Relaxed structures from a DFT study of Sn on N's site at the prismatic stacking fault on (11-20) in AlN (P63mc)

They can include metastable forms and reference structures, such as a clean host or a free molecule. Learned potentials proposed many of the starting structures, and made any amorphous part.

A guest at one site (Al120N119Sn, charge -1), relaxed in r2SCAN:
240
Lattice="9.9579 0 0 0 10.7633 0 -2.4895 0 23.4933" pbc="T T T"
Al 0.241 0.886 0.718
Sn 3.187 0.892 0.718
Al 5.563 0.887 0.718
N 8.125 0.889 0.718
Al 2.527 4.408 0.718
N 5.568 4.45 0.718
N 0.623 4.461 0.718
Al 7.469 4.486 0.718
N 3.088 6.224 0.718
Al 4.987 6.248 0.718
Al 0.022 6.257 0.718
N 8.075 6.28 0.718
Al 2.366 9.471 0.718
N 0.478 9.721 0.718
N 5.787 9.755 0.718
Al 7.655 9.795 0.718
Al 5.005 8.959 2.245
Al 7.654 1.814 2.329
Al 5.007 3.547 2.292
Al 0.001 3.641 2.299
N 8.092 3.648 2.285
N 0.61 7.118 2.296
Al 2.513 7.061 2.318
N 5.582 7.141 2.28
Al 7.474 7.155 2.284
N 3.097 8.812 2.333
Al 0.003 8.909 2.326
N 8.092 8.928 2.337
N 0.476 1.844 2.396
N 5.788 1.828 2.365
N 3.097 3.691 2.395
Al 2.361 1.967 2.613
Al 5.005 0.912 3.817
Al 7.472 4.486 3.845
Al 4.998 6.271 3.845
N 0.623 9.853 3.844
Al 2.527 9.873 3.809
N 5.564 9.861 3.826
Al 7.466 9.855 3.843
Al -0.001 0.87 3.906
N 8.09 0.862 3.901
N 0.607 4.494 3.88
Al 2.506 4.532 3.925
N 5.584 4.48 3.857
Al 0.002 6.271 3.86
N 3.106 6.281 3.91
N 8.066 6.276 3.855
N 3.097 0.918 4.001
N 0.606 1.794 5.447
N 5.581 1.791 5.416
Al 7.471 1.791 5.407
Al 0.007 3.582 5.409
Al 4.994 3.583 5.402
N 8.069 3.585 5.404
N 0.6 7.179 5.409
Al 2.502 7.204 5.414
N 5.582 7.181 5.402
Al 7.478 7.182 5.395
Al 0.016 8.971 5.397
N 3.089 8.987 5.409
Al 4.982 8.974 5.383
N 8.07 8.971 5.407
Al 2.505 1.802 5.505
N 3.091 3.594 5.454
Al 7.475 4.496 6.942
Al 0.005 6.274 6.947
Al 4.986 6.275 6.942
N 5.578 9.861 6.948
Al 7.474 9.878 6.943
Al 0.001 0.888 6.97
N 3.096 0.902 7.026
Al 4.989 0.889 6.953
N 8.065 0.905 6.969
N 0.597 4.485 6.964
Al 2.495 4.511 6.973
N 5.579 4.484 6.958
N 3.088 6.298 6.968
N 8.067 6.287 6.952
N 0.599 9.864 6.957
Al 2.5 9.884 6.95
N 0.605 1.795 8.517
Al 2.495 1.827 8.539
N 5.587 1.794 8.508
Al 7.473 1.821 8.507
Al 0.004 3.572 8.507
N 3.096 3.604 8.519
Al 4.987 3.572 8.504
N 8.073 3.6 8.5
N 0.605 7.174 8.5
Al 2.496 7.208 8.509
N 5.585 7.173 8.497
Al 7.475 7.201 8.497
Al 0.006 8.951 8.5
N 3.095 8.982 8.505
Al 4.986 8.952 8.496
N 8.074 8.979 8.498
Al 0.009 0.895 10.022
Al 4.992 0.898 10.02
N 3.1 0.967 10.044
N 8.074 0.962 10.023
N 0.607 4.432 10.021
N 5.587 4.431 10.021
Al 2.501 4.501 10.026
Al 7.48 4.496 10.014
Al 0.011 6.283 10.016
Al 4.991 6.283 10.015
N 8.075 6.348 10.018
N 3.097 6.352 10.027
N 0.607 9.807 10.02
N 5.585 9.807 10.018
Al 2.503 9.876 10.02
Al 7.479 9.872 10.014
Al 2.5 0.892 11.827
Al 7.479 0.893 11.815
N 0.607 0.959 11.815
N 5.587 0.96 11.819
N 3.097 4.432 11.822
N 8.074 4.429 11.814
Al 0.01 4.498 11.814
Al 4.991 4.497 11.817
N 0.606 6.349 11.815
Al 2.501 6.284 11.822
N 5.586 6.349 11.817
Al 7.479 6.281 11.815
N 3.096 9.803 11.822
N 8.075 9.805 11.815
Al 0.012 9.871 11.816
Al 4.99 9.872 11.817
Al 0.003 1.822 13.32
N 3.095 1.793 13.338
Al 4.984 1.821 13.329
N 8.071 1.793 13.329
N 0.604 3.6 13.328
Al 2.495 3.571 13.332
N 5.582 3.6 13.335
Al 7.472 3.57 13.327
Al 0.004 7.204 13.33
N 3.094 7.173 13.342
Al 4.984 7.203 13.334
N 8.072 7.173 13.335
Al 2.494 8.95 13.337
N 0.604 8.98 13.335
N 5.583 8.98 13.337
Al 7.473 8.95 13.331
N 0.598 0.906 14.856
Al 2.494 0.891 14.884
N 5.574 0.906 14.874
Al 7.469 0.89 14.875
Al 0.003 4.503 14.874
N 3.086 4.484 14.879
Al 4.982 4.499 14.885
N 8.064 4.484 14.873
N 0.596 6.29 14.874
Al 2.494 6.273 14.889
N 5.575 6.289 14.881
Al 7.471 6.273 14.884
Al 0.005 9.882 14.882
N 3.085 9.864 14.884
Al 4.982 9.88 14.887
N 8.064 9.864 14.878
Al 0.005 1.804 16.394
N 3.089 1.798 16.42
Al 4.984 1.801 16.425
N 8.064 1.799 16.407
N 0.597 3.596 16.406
Al 2.497 3.589 16.431
N 5.576 3.593 16.425
Al 7.473 3.59 16.424
Al 0.006 7.186 16.424
N 3.088 7.178 16.429
Al 4.985 7.18 16.435
N 8.065 7.178 16.423
N 0.597 8.973 16.42
Al 2.496 8.97 16.438
N 5.576 8.972 16.426
Al 7.475 8.97 16.431
N 0.607 0.893 17.905
Al 2.502 0.896 17.975
N 5.575 0.896 17.961
Al 7.47 0.896 17.956
N -1.893 4.491 17.965
Al 0.007 4.5 17.954
N 3.09 4.49 17.973
Al 4.987 4.486 17.984
N 0.598 6.29 17.963
Al 2.498 6.283 17.987
N 5.578 6.279 17.978
Al 7.475 6.282 17.979
N -1.891 9.87 17.972
Al 0.011 9.873 17.977
N 3.089 9.866 17.983
Al 4.986 9.867 17.984
Al 0.015 1.798 19.425
N -1.884 1.795 19.483
N 3.092 1.792 19.515
Al 4.981 1.788 19.523
N 0.602 3.59 19.477
Al 2.504 3.584 19.529
N 5.579 3.581 19.527
Al 7.475 3.583 19.519
N -1.89 7.181 19.521
Al 0.012 7.201 19.516
N 3.092 7.182 19.53
Al 4.988 7.179 19.534
N 0.599 8.984 19.522
Al 2.492 8.975 19.548
N 5.581 8.967 19.523
Al 7.484 8.972 19.533
N 0.607 0.916 20.929
N 5.601 0.861 21.029
Al 7.468 0.87 21.023
N -1.883 4.494 21.049
Al 0.016 4.531 21.005
N 0.617 6.279 21.02
Al 2.516 0.912 21.113
N 3.095 4.48 21.073
Al 4.983 4.484 21.084
Al 2.509 6.271 21.085
N 5.577 6.275 21.074
Al 7.471 6.272 21.069
N -1.867 9.854 21.085
Al 0.037 9.872 21.12
N 3.075 9.862 21.104
Al 4.977 9.854 21.086
Al -0.128 1.966 22.316
N -2.014 1.844 22.534
N 0.607 3.691 22.535
N 3.298 1.828 22.565
Al 5.165 1.814 22.6
Al 2.518 3.547 22.638
N 5.602 3.648 22.645
Al 7.469 3.641 22.63
N -1.88 7.118 22.633
Al 0.024 7.06 22.612
N 3.093 7.141 22.65
Al 4.984 7.154 22.646
N 0.607 8.812 22.597
N 5.603 8.927 22.593
Al 7.471 8.909 22.603
Al 2.516 8.959 22.685

A guest at one site (Al120N119Sn, charge -1), relaxed in r2SCAN:
240
Lattice="9.9579 0 0 0 10.7633 0 -2.4895 0 23.4933" pbc="T T T"
Al 5.005 0.887 0.692
Al 5.007 6.238 0.738
Al 0.001 6.332 0.745
N 8.091 6.339 0.73
N 0.609 9.809 0.742
N 5.582 9.832 0.726
Al 7.473 9.845 0.73
N 3.097 0.74 0.779
Al 0.002 0.837 0.773
N 8.092 0.855 0.782
N 0.475 4.535 0.842
N 5.787 4.519 0.811
Al 7.654 4.505 0.775
N 3.096 6.382 0.841
Al 2.513 9.751 0.764
Al 2.361 4.657 1.06
N 0.622 1.781 2.29
Al 2.527 1.8 2.256
N 5.564 1.789 2.272
Al 7.466 1.782 2.289
Al 5.005 3.603 2.263
N 8.09 3.552 2.347
N 0.606 7.185 2.326
N 5.584 7.171 2.304
Al 7.472 7.176 2.291
Al 0.002 8.963 2.306
Al 4.998 8.962 2.291
N 8.066 8.966 2.302
Al -0.001 3.561 2.352
N 3.097 3.607 2.448
Al 2.505 7.222 2.371
N 3.106 8.97 2.357
Al 0.015 0.9 3.843
Al 4.982 0.903 3.829
Al 4.993 6.274 3.848
N 8.068 6.273 3.848
N 5.582 9.873 3.847
Al 7.477 9.871 3.842
N 3.089 0.912 3.854
N 8.07 0.896 3.852
N 0.606 4.486 3.891
N 5.581 4.483 3.861
Al 7.47 4.48 3.853
Al 0.007 6.274 3.856
N 3.091 6.282 3.898
N 0.599 9.872 3.854
Al 2.501 9.893 3.86
Al 2.505 4.49 3.952
N 0.599 1.796 5.404
Al 2.501 1.803 5.4
N 5.578 1.793 5.395
Al 7.476 1.797 5.392
Al 0.002 3.586 5.418
Al 4.991 3.586 5.402
N 8.064 3.589 5.416
N 0.597 7.18 5.411
Al 2.496 7.193 5.422
N 5.579 7.18 5.405
Al 7.476 7.179 5.391
Al 0.007 8.972 5.396
N 3.088 8.983 5.415
Al 4.988 8.973 5.39
N 8.067 8.972 5.4
N 3.096 3.586 5.473
Al 0.004 0.89 6.942
Al 4.983 0.891 6.937
N 8.065 0.906 6.949
Al 7.471 4.499 6.947
Al 0.003 6.274 6.947
Al 4.985 6.273 6.944
N 8.065 6.289 6.949
Al 2.494 9.885 6.95
N 5.577 9.864 6.948
Al 7.473 9.88 6.938
N 3.086 0.907 6.956
N 0.596 4.485 6.966
Al 2.493 4.503 6.981
N 5.578 4.484 6.957
N 3.087 6.293 6.969
N 0.596 9.865 6.95
N 0.604 1.791 8.494
Al 2.496 1.821 8.501
N 5.582 1.79 8.491
Al 7.472 1.819 8.494
Al 0.002 3.568 8.503
N 3.096 3.598 8.517
Al 4.985 3.57 8.501
N 8.071 3.598 8.497
N 0.604 7.177 8.495
Al 2.494 7.208 8.507
N 5.583 7.175 8.495
Al 7.472 7.204 8.494
Al 0.004 8.953 8.495
N 3.094 8.984 8.499
Al 4.984 8.953 8.495
N 8.072 8.982 8.491
Al 0.011 0.897 10.01
Al 4.99 0.897 10.01
N 3.096 0.963 10.016
N 8.074 0.963 10.011
N 0.606 4.43 10.012
N 5.586 4.429 10.015
Al 2.5 4.496 10.023
Al 7.478 4.495 10.009
Al 0.01 6.282 10.008
N 3.096 6.35 10.02
Al 4.99 6.282 10.012
N 8.074 6.348 10.01
N 0.606 9.809 10.012
N 5.585 9.809 10.013
Al 2.501 9.876 10.015
Al 7.479 9.875 10.009
Al 2.501 0.898 11.814
Al 7.479 0.897 11.81
N 0.606 0.963 11.807
N 5.585 0.964 11.809
N 3.098 4.432 11.814
N 8.073 4.429 11.804
Al 0.009 4.496 11.802
Al 4.99 4.496 11.811
N 0.606 6.349 11.804
Al 2.501 6.284 11.815
N 5.585 6.348 11.81
Al 7.478 6.281 11.808
N 3.096 9.809 11.812
N 8.074 9.809 11.807
Al 0.011 9.876 11.809
Al 4.99 9.876 11.812
Al 0.006 1.821 13.322
N 3.093 1.791 13.332
Al 4.983 1.82 13.327
N 8.072 1.791 13.327
N 0.606 3.598 13.306
Al 2.495 3.57 13.325
N 5.582 3.598 13.324
Al 7.471 3.569 13.316
Al 0.004 7.208 13.316
N 3.094 7.177 13.331
Al 4.984 7.204 13.327
N 8.072 7.176 13.324
N 0.604 8.984 13.324
Al 2.495 8.954 13.329
N 5.583 8.982 13.33
Al 7.472 8.953 13.324
Al 0.003 4.503 14.842
N 0.597 0.907 14.867
Al 2.494 0.891 14.886
N 5.576 0.906 14.873
Al 7.472 0.89 14.879
N 3.089 4.485 14.867
Al 4.982 4.5 14.874
N 8.064 4.485 14.854
N 0.597 6.293 14.854
Al 2.495 6.274 14.88
N 5.575 6.29 14.872
Al 7.471 6.274 14.873
Al 0.004 9.885 14.873
N 3.087 9.865 14.876
Al 4.983 9.88 14.883
N 8.064 9.865 14.87
N 0.607 3.586 16.349
Al 0.011 1.803 16.423
N 3.088 1.793 16.428
Al 4.986 1.797 16.43
N 8.067 1.796 16.417
Al 2.501 3.586 16.421
N 5.575 3.589 16.406
Al 7.47 3.586 16.402
Al 0.007 7.193 16.401
N 3.089 7.18 16.418
Al 4.987 7.18 16.431
N 8.065 7.18 16.41
N 0.598 8.983 16.408
Al 2.498 8.973 16.433
N 5.577 8.972 16.422
Al 7.475 8.972 16.425
N -1.884 4.486 17.93
Al 0.015 4.49 17.871
N 0.601 6.282 17.924
N 0.599 0.913 17.968
Al 2.492 0.903 17.993
N 5.58 0.896 17.969
Al 7.484 0.9 17.978
N 3.091 4.483 17.962
Al 4.981 4.48 17.969
Al 2.504 6.274 17.975
N 5.579 6.274 17.973
Al 7.475 6.274 17.966
N -1.89 9.872 17.968
Al 0.012 9.893 17.962
N 3.092 9.873 17.976
Al 4.987 9.871 17.98
N 0.607 3.607 19.374
N -1.867 1.781 19.531
Al 4.977 1.782 19.533
N 5.6 3.552 19.475
Al 7.467 3.561 19.47
N -1.883 7.185 19.495
Al 0.016 7.222 19.451
N 3.095 7.172 19.519
Al 4.982 7.176 19.531
N 0.616 8.97 19.465
Al 2.508 8.962 19.532
N 5.576 8.966 19.52
Al 7.47 8.963 19.516
Al 0.037 1.8 19.567
N 3.075 1.789 19.55
Al 2.515 3.603 19.559
Al -0.128 4.657 20.762
N 0.607 0.74 21.044
Al 7.471 0.837 21.049
N 5.603 0.855 21.039
N -2.014 4.535 20.98
N 3.298 4.519 21.011
Al 5.165 4.505 21.046
N 0.607 6.382 20.981
Al 2.515 0.887 21.131
Al 2.517 6.238 21.084
N 5.602 6.339 21.091
Al 7.469 6.332 21.076
N -1.88 9.809 21.079
Al 0.023 9.751 21.058
N 3.092 9.832 21.096
Al 4.984 9.845 21.092
Al -0.124 1.398 22.658
N -2.011 1.648 22.657
N 3.297 1.683 22.658
Al 5.165 1.723 22.658
Al -2.249 3.576 22.657
Sn 0.697 3.583 22.658
Al 3.073 3.577 22.658
N 5.635 3.58 22.658
Al 0.037 7.098 22.658
N 3.078 7.141 22.658
N -1.867 7.152 22.657
Al 4.979 7.176 22.658
N 0.598 8.915 22.658
Al 2.497 8.939 22.658
Al 7.49 8.948 22.657
N 5.585 8.97 22.658
